Relaxed crystal structures

YHfGe2N5 (P-6m2), relaxed in r2SCAN:
{"group": "P-6m2", "cell": {"a": 3.389, "c": 12.177}, "sites": [["Y", "1a", 0, 0, 0], ["Hf", "1d", "1/3", "2/3", 0.5], ["Ge", "2i", "2/3", "1/3", 0.251], ["N", "1f", "2/3", "1/3", 0.5], ["N", "2h", "1/3", "2/3", 0.311], ["N", "2i", "2/3", "1/3", 0.1075]]}

YHfGe2N5 (P3m1), relaxed in r2SCAN:
{"group": "P3m1", "cell": {"a": 3.333, "c": 11.278}, "sites": [["N", "1a", 0, 0, 0], ["Y", "1b", "1/3", "2/3", 0.147], ["N", "1c", "2/3", "1/3", 0.2454], ["Ge", "1c", "2/3", "1/3", 0.4064], ["N", "1b", "1/3", "2/3", 0.4458], ["N", "1c", "2/3", "1/3", 0.6043], ["Ge", "1b", "1/3", "2/3", 0.631], ["N", "1b", "1/3", "2/3", 0.7993], ["Hf", "1c", "2/3", "1/3", 0.8894]]}

YHfGe2N5 (Cmcm), relaxed in r2SCAN:
{"group": "Cmcm", "cell": {"a": 3, "b": 10.087, "c": 13.649}, "sites": [["Hf", "4a", 0, 0, 0], ["Ge", "8f", 0, 0.2405, 0.1295], ["Y", "4c", 0, 0.4911, 0.25], ["N", "4c", 0, 0.1587, 0.25], ["N", "8f", 0, 0.3801, 0.5706], ["N", "8f", 0, 0.1302, 0.6335]]}

YHfGe2N5 (P21/m), relaxed in r2SCAN:
{"group": "P2_1/m", "cell": {"a": 5.862, "b": 3.333, "c": 11.095, "beta": 90.1}, "sites": [["N", "2e", 0.7274, 0.25, 0.003], ["Y", "2e", 0.0843, 0.25, 0.1329], ["Hf", "2e", 0.5855, 0.75, 0.1242], ["N", "2e", 0.4352, 0.25, 0.2215], ["N", "2e", 0.8919, 0.75, 0.2217], ["Ge", "2e", 0.4213, 0.25, 0.389], ["Ge", "2e", 0.9127, 0.75, 0.3876], ["N", "2e", 0.0834, 0.25, 0.4169], ["N", "2e", 0.5869, 0.75, 0.4245]]}

YHfGe2N5 (P21/m), relaxed in r2SCAN:
{"group": "P2_1/m", "cell": {"a": 5.777, "b": 3.326, "c": 45.042, "beta": 90.01}, "sites": [["Y", "2e", 0.7498, 0.25, 0.0001], ["N", "2e", 0.0806, 0.25, 0.0323], ["N", "2e", 0.5859, 0.75, 0.0316], ["Y", "2e", 0.4156, 0.25, 0.0638], ["Y", "2e", 0.9175, 0.75, 0.064], ["N", "2e", 0.7395, 0.25, 0.0961], ["N", "2e", 0.2604, 0.75, 0.0953], ["Y", "2e", 0.0825, 0.25, 0.1288], ["Hf", "2e", 0.5832, 0.75, 0.1263], ["N", "2e", 0.438, 0.25, 0.1504], ["N", "2e", 0.8877, 0.75, 0.151], ["Ge", "2e", 0.4192, 0.25, 0.1917], ["Ge", "2e", 0.9131, 0.75, 0.1916], ["N", "2e", 0.0853, 0.25, 0.1986], ["N", "2e", 0.581, 0.75, 0.2012], ["N", "2e", 0.4126, 0.25, 0.2397], ["N", "2e", 0.9187, 0.75, 0.239], ["Ge", "2e", 0.0837, 0.25, 0.2479], ["Ge", "2e", 0.581, 0.75, 0.2475], ["N", "2e", 0.0816, 0.25, 0.2892], ["N", "2e", 0.5843, 0.75, 0.2889], ["Hf", "2e", 0.4164, 0.25, 0.313], ["Hf", "2e", 0.916, 0.75, 0.3134], ["N", "2e", 0.7485, 0.25, 0.3374], ["N", "2e", 0.2502, 0.75, 0.3373], ["Ge", "2e", 0.7496, 0.25, 0.3788], ["Ge", "2e", 0.25, 0.75, 0.3787], ["N", "2e", 0.4166, 0.25, 0.3871], ["N", "2e", 0.9169, 0.75, 0.387], ["N", "2e", 0.7495, 0.25, 0.4261], ["N", "2e", 0.2493, 0.75, 0.4262], ["Ge", "2e", 0.4163, 0.25, 0.4345], ["Ge", "2e", 0.9165, 0.75, 0.4345], ["N", "2e", 0.4169, 0.25, 0.4758], ["N", "2e", 0.9167, 0.75, 0.4758], ["Hf", "2e", 0.75, 0.25, 0.5]]}

YHfGe2N5 (Cmme), relaxed in r2SCAN:
{"group": "Cmme", "cell": {"a": 9.105, "b": 9.982, "c": 5.028}, "sites": [["Y", "4c", 0, 0, 0], ["Hf", "4e", 0.25, 0.25, 0], ["Ge", "4b", 0.25, 0, 0.5], ["Ge", "4g", 0, 0.25, 0.4301], ["N", "4g", 0, 0.25, 0.805], ["N", "16o", 0.151, 0.1153, 0.2794]]}

YHfGe2N5 (P-42m), relaxed in r2SCAN:
{"group": "P-42m", "cell": {"a": 4.54, "c": 22.104}, "sites": [["Ge", "2e", 0.5, 0, 0], ["N", "4n", 0.2406, 0.2406, 0.0454], ["Ge", "2g", 0, 0, 0.0932], ["N", "4n", 0.2331, 0.2331, 0.8575], ["Ge", "4m", 0, 0.5, 0.1874], ["N", "4n", 0.2608, 0.2608, 0.2321], ["Hf", "4n", 0.2501, 0.2501, 0.3236], ["N", "4n", 0.2488, 0.2488, 0.6661], ["Y", "4n", 0.2499, 0.2499, 0.5586], ["N", "4n", 0.2503, 0.2503, 0.44]]}

YHfGe2N5 (Pmc21), relaxed in r2SCAN:
{"group": "Pmc2_1", "cell": {"a": 3.192, "b": 8.383, "c": 8.682}, "sites": [["Hf", "2a", 0, 0.7479, 0], ["Y", "2a", 0, 0.3906, 0.1534], ["Ge", "2b", 0.5, 0.0708, 0.1595], ["Ge", "2b", 0.5, 0.3651, 0.8525], ["N", "2b", 0.5, 0.211, 0.3319], ["N", "2b", 0.5, 0.3667, 0.6394], ["N", "2a", 0, 0.9554, 0.1374], ["N", "2a", 0, 0.4863, 0.8949], ["N", "2b", 0.5, 0.2423, 0.0241]]}

YHfGe2N5 (Pnma), relaxed in r2SCAN:
{"group": "Pnma", "cell": {"a": 16.161, "b": 3.195, "c": 9.849}, "sites": [["Y", "4c", 0.8707, 0.75, 0.8117], ["Hf", "4c", 0.9347, 0.25, 0.1052], ["Ge", "4c", 0.6618, 0.25, 0.8627], ["Ge", "4c", 0.7442, 0.75, 0.1], ["N", "4c", 0.7681, 0.25, 0.7851], ["N", "4c", 0.9724, 0.25, 0.8756], ["N", "4c", 0.8508, 0.75, 0.0436], ["N", "4c", 0.8891, 0.25, 0.3102], ["N", "4c", 0.8157, 0.75, 0.5505]]}

YHfGe2N5 (P21/m), relaxed in r2SCAN:
{"group": "P2_1/m", "cell": {"a": 8.562, "b": 3.252, "c": 8.463, "beta": 90.79}, "sites": [["Y", "2e", 0.4589, 0.25, 0.1839], ["Hf", "2e", 0.6668, 0.75, 0.471], ["Ge", "2e", 0.1497, 0.75, 0.2072], ["Ge", "2e", 0.1659, 0.75, 0.8594], ["N", "2e", 0.3053, 0.75, 0.0337], ["N", "2e", 0.1891, 0.25, 0.3075], ["N", "2e", 0.0539, 0.25, 0.8627], ["N", "2e", 0.2847, 0.75, 0.6829], ["N", "2e", 0.4384, 0.75, 0.3758]]}

YHfGe2N5 (P21/m), relaxed in r2SCAN:
{"group": "P2_1/m", "cell": {"a": 8.732, "b": 3.223, "c": 8.492, "beta": 91.53}, "sites": [["Hf", "2e", 0.382, 0.25, 0.2311], ["Y", "2e", 0.6726, 0.75, 0.4121], ["Ge", "2e", 0.0876, 0.75, 0.2644], ["Ge", "2e", 0.2085, 0.75, 0.8934], ["N", "2e", 0.2443, 0.75, 0.1049], ["N", "2e", 0.1346, 0.25, 0.3634], ["N", "2e", 0.1119, 0.25, 0.8177], ["N", "2e", 0.3838, 0.75, 0.7853], ["N", "2e", 0.4008, 0.75, 0.3937]]}

YHfGe2N5 (Pnma), relaxed in r2SCAN:
{"group": "Pnma", "cell": {"a": 16.26, "b": 3.176, "c": 9.705}, "sites": [["Hf", "4c", 0.8585, 0.75, 0.8753], ["Y", "4c", 0.9446, 0.25, 0.1568], ["Ge", "4c", 0.6551, 0.25, 0.9305], ["Ge", "4c", 0.7472, 0.75, 0.1595], ["N", "4c", 0.7623, 0.25, 0.8482], ["N", "4c", 0.9465, 0.25, 0.8715], ["N", "4c", 0.8494, 0.75, 0.0866], ["N", "4c", 0.894, 0.25, 0.3777], ["N", "4c", 0.8145, 0.75, 0.6192]]}

YHfGe2N5 (P21/c), relaxed in r2SCAN:
{"group": "P2_1/c", "cell": {"a": 6.42, "b": 9.849, "c": 16.134, "beta": 89.91}, "sites": [["Y", "4e", 0.3762, 0.8287, 0.8654], ["Hf", "4e", 0.8773, 0.8558, 0.8652], ["Hf", "4e", 0.1273, 0.1252, 0.9391], ["Y", "4e", 0.6229, 0.1301, 0.9371], ["Ge", "4e", 0.1239, 0.8894, 0.6596], ["Ge", "4e", 0.6278, 0.8891, 0.6611], ["Ge", "4e", 0.3678, 0.1228, 0.7451], ["Ge", "4e", 0.8801, 0.1254, 0.7428], ["N", "4e", 0.1137, 0.8105, 0.7674], ["N", "4e", 0.6392, 0.8089, 0.7682], ["N", "4e", 0.1048, 0.874, 0.9606], ["N", "4e", 0.6487, 0.8699, 0.9615], ["N", "4e", 0.3623, 0.0621, 0.8506], ["N", "4e", 0.8845, 0.0607, 0.8483], ["N", "4e", 0.1238, 0.3302, 0.8912], ["N", "4e", 0.6234, 0.3433, 0.8869], ["N", "4e", 0.3732, 0.5769, 0.8134], ["N", "4e", 0.8774, 0.5762, 0.8176]]}

YHfGe2N5 (C2/m), relaxed in r2SCAN:
{"group": "C2/m", "cell": {"a": 15.678, "b": 3.189, "c": 11.522, "beta": 112.04}, "sites": [["Y", "4i", 0.353, 0, 0.7506], ["Hf", "4i", 0.1596, 0, 0.5156], ["Ge", "4i", 0.0463, 0, 0.9255], ["Ge", "4i", 0.5467, 0, 0.681], ["N", "4i", 0.9176, 0, 0.9037], ["N", "4i", 0.7579, 0, 0.6141], ["N", "4i", 0.5806, 0, 0.3956], ["N", "4i", 0.567, 0, 0.8547], ["N", "4i", 0.0948, 0, 0.6498]]}

ScHfGe2N5 (Pnma), relaxed in r2SCAN:
{"group": "Pnma", "cell": {"a": 15.595, "b": 3.128, "c": 9.832}, "sites": [["Sc", "4c", 0.863, 0.75, 0.8491], ["Hf", "4c", 0.939, 0.25, 0.1197], ["Ge", "4c", 0.6575, 0.25, 0.8819], ["Ge", "4c", 0.7385, 0.75, 0.1218], ["N", "4c", 0.7699, 0.25, 0.8079], ["N", "4c", 0.9642, 0.25, 0.8783], ["N", "4c", 0.8491, 0.75, 0.0615], ["N", "4c", 0.8943, 0.25, 0.3243], ["N", "4c", 0.8217, 0.75, 0.5699]]}

ScHfGe2N5 (C2/m), relaxed in r2SCAN:
{"group": "C2/m", "cell": {"a": 15.869, "b": 3.118, "c": 11.17, "beta": 114.33}, "sites": [["Sc", "4i", 0.3555, 0, 0.7457], ["Hf", "4i", 0.1605, 0, 0.5189], ["Ge", "4i", 0.053, 0, 0.9346], ["Ge", "4i", 0.5489, 0, 0.6881], ["N", "4i", 0.9216, 0, 0.8887], ["N", "4i", 0.761, 0, 0.6206], ["N", "4i", 0.5799, 0, 0.3851], ["N", "4i", 0.5843, 0, 0.8722], ["N", "4i", 0.0928, 0, 0.6474]]}

YHfGe2N5 (P-1), relaxed in r2SCAN:
{"group": "P-1", "cell": {"a": 5.411, "b": 5.535, "c": 8.612, "alpha": 102.95, "beta": 107.03, "gamma": 100.46}, "sites": [["Y", "2i", 0.1574, 0.4061, 0.3437], ["Hf", "2i", 0.1039, 0.8027, 0.1035], ["Ge", "2i", 0.2487, 0.0082, 0.6001], ["Ge", "2i", 0.4305, 0.5962, 0.8152], ["N", "2i", 0.084, 0.983, 0.3654], ["N", "2i", 0.1545, 0.5534, 0.8936], ["N", "2i", 0.2467, 0.1669, 0.081], ["N", "2i", 0.2867, 0.6857, 0.6132], ["N", "2i", 0.4716, 0.7066, 0.2687]]}

ScHfGe2N5 (P-1), relaxed in r2SCAN:
{"group": "P-1", "cell": {"a": 5.382, "b": 5.508, "c": 8.355, "alpha": 103.16, "beta": 106.48, "gamma": 101.27}, "sites": [["Sc", "2i", 0.1431, 0.4002, 0.3384], ["Hf", "2i", 0.1059, 0.8059, 0.1059], ["Ge", "2i", 0.2502, -0.0001, 0.5927], ["Ge", "2i", 0.4271, 0.5867, 0.8023], ["N", "2i", 0.0799, 1.0098, 0.3631], ["N", "2i", 0.1446, 0.5513, 0.8803], ["N", "2i", 0.2474, 0.1761, 0.0869], ["N", "2i", 0.2778, 0.6715, 0.5954], ["N", "2i", 0.4654, 0.7133, 0.2708]]}
